Relaxed surfaces of Mo2Ga2C (P63/mmc)

Miller indices refer to the conventional cell with roughly a = 3.0 Å, c = 18.1 Å. A slab's termination, or an adsorbate's site, needn't be the most stable one. Unless it was free, the lattice is the bulk crystal's, which may come from another functional.

A (0001) slab with C added as an adsorbate (C9Ga16Mo16), relaxed in RPBE with the first 20 atoms held:
41
Lattice="6.1557 0 0 -3.0779 5.331 0 0 0 30.3043" pbc="T T F"
Ga 1.539 0.888 5.977
Ga 4.617 0.888 5.977
Ga 0 3.554 5.977
Ga 3.078 3.554 5.977
Mo 0 1.777 8.185
Mo 3.078 1.777 8.185
Mo -1.539 4.442 8.185
Mo 1.539 4.442 8.185
C 0 0 9.349
C 3.078 0 9.349
C -1.539 2.665 9.349
C 1.539 2.665 9.349
Mo 1.539 0.888 10.516
Mo 4.617 0.888 10.516
Mo 0 3.554 10.516
Mo 3.078 3.554 10.516
Ga 0 1.777 12.648
Ga 3.078 1.777 12.648
Ga -1.539 4.442 12.648
Ga 1.539 4.442 12.648
Ga -1.539 4.442 15.147
Ga -0.01 1.776 15.157
Ga 3.084 1.769 15.157
Ga 1.543 4.452 15.157
Mo 1.539 0.878 17.281
Mo 4.617 0.888 17.313
Mo -0.009 3.559 17.281
Mo 3.086 3.559 17.281
C 1.539 2.665 18.437
C -1.539 2.695 18.469
C -3.052 5.316 18.469
C -0.026 5.316 18.469
Mo 0.001 1.778 19.61
Mo 3.077 1.777 19.61
Mo 1.539 4.441 19.61
Mo -1.539 4.442 19.702
Ga 4.617 0.888 21.637
Ga 1.538 1.055 21.843
Ga 0.144 3.472 21.843
Ga 2.935 3.47 21.843
C -1.539 4.442 22.148

A (0001) slab with O added as an adsorbate (C8Ga16Mo16O), relaxed in RPBE with the first 20 atoms held:
41
Lattice="6.1557 0 0 -3.0779 5.331 0 0 0 30.3043" pbc="T T F"
Ga 1.539 0.888 5.977
Ga 4.617 0.888 5.977
Ga 0 3.554 5.977
Ga 3.078 3.554 5.977
Mo 0 1.777 8.185
Mo 3.078 1.777 8.185
Mo -1.539 4.442 8.185
Mo 1.539 4.442 8.185
C 0 0 9.349
C 3.078 0 9.349
C -1.539 2.665 9.349
C 1.539 2.665 9.349
Mo 1.539 0.888 10.516
Mo 4.617 0.888 10.516
Mo 0 3.554 10.516
Mo 3.078 3.554 10.516
Ga 0 1.777 12.648
Ga 3.078 1.777 12.648
Ga -1.539 4.442 12.648
Ga 1.539 4.442 12.648
Ga 3.078 1.777 15.149
Ga 0 1.773 15.158
Ga -1.542 4.445 15.158
Ga 1.542 4.444 15.158
Mo 1.553 0.897 17.287
Mo 4.603 0.897 17.287
Mo 3.078 3.538 17.287
Mo 0 3.554 17.28
C 0 0 18.436
C 3.078 0.024 18.473
C 1.56 2.653 18.473
C 4.595 2.654 18.473
Mo 0 1.778 19.599
Mo -1.538 4.442 19.599
Mo 1.538 4.442 19.599
Mo 3.078 1.777 19.777
Ga 1.421 0.813 21.76
Ga 4.741 0.824 21.76
Ga 0 3.554 21.814
Ga 3.072 3.694 21.76
O 0 0 22.923

A (0001) slab with O added as an adsorbate (C8Ga16Mo16O), relaxed in RPBE with the first 20 atoms held:
41
Lattice="6.1557 0 0 -3.0779 5.331 0 0 0 30.3043" pbc="T T F"
Ga 1.539 0.888 5.977
Ga 4.617 0.888 5.977
Ga 0 3.554 5.977
Ga 3.078 3.554 5.977
Mo 0 1.777 8.185
Mo 3.078 1.777 8.185
Mo -1.539 4.442 8.185
Mo 1.539 4.442 8.185
C 0 0 9.349
C 3.078 0 9.349
C -1.539 2.665 9.349
C 1.539 2.665 9.349
Mo 1.539 0.888 10.516
Mo 4.617 0.888 10.516
Mo 0 3.554 10.516
Mo 3.078 3.554 10.516
Ga 0 1.777 12.648
Ga 3.078 1.777 12.648
Ga -1.539 4.442 12.648
Ga 1.539 4.442 12.648
Ga -0.002 1.776 15.156
Ga 3.085 1.776 15.156
Ga -1.536 4.444 15.152
Ga 1.541 4.45 15.156
Mo 1.543 0.885 17.289
Mo 4.62 0.89 17.286
Mo -0.001 3.559 17.289
Mo 3.085 3.558 17.288
C -1.536 2.681 18.463
C 1.543 2.668 18.453
C -3.063 5.326 18.463
C -0.009 5.326 18.464
Mo 0.002 1.778 19.613
Mo 3.083 1.778 19.615
Mo -1.536 4.444 19.633
Mo 1.543 4.446 19.615
Ga 4.621 0.891 21.778
Ga 1.543 1.103 21.868
Ga 0.188 3.45 21.868
Ga 2.902 3.453 21.865
O -1.534 4.445 22.204
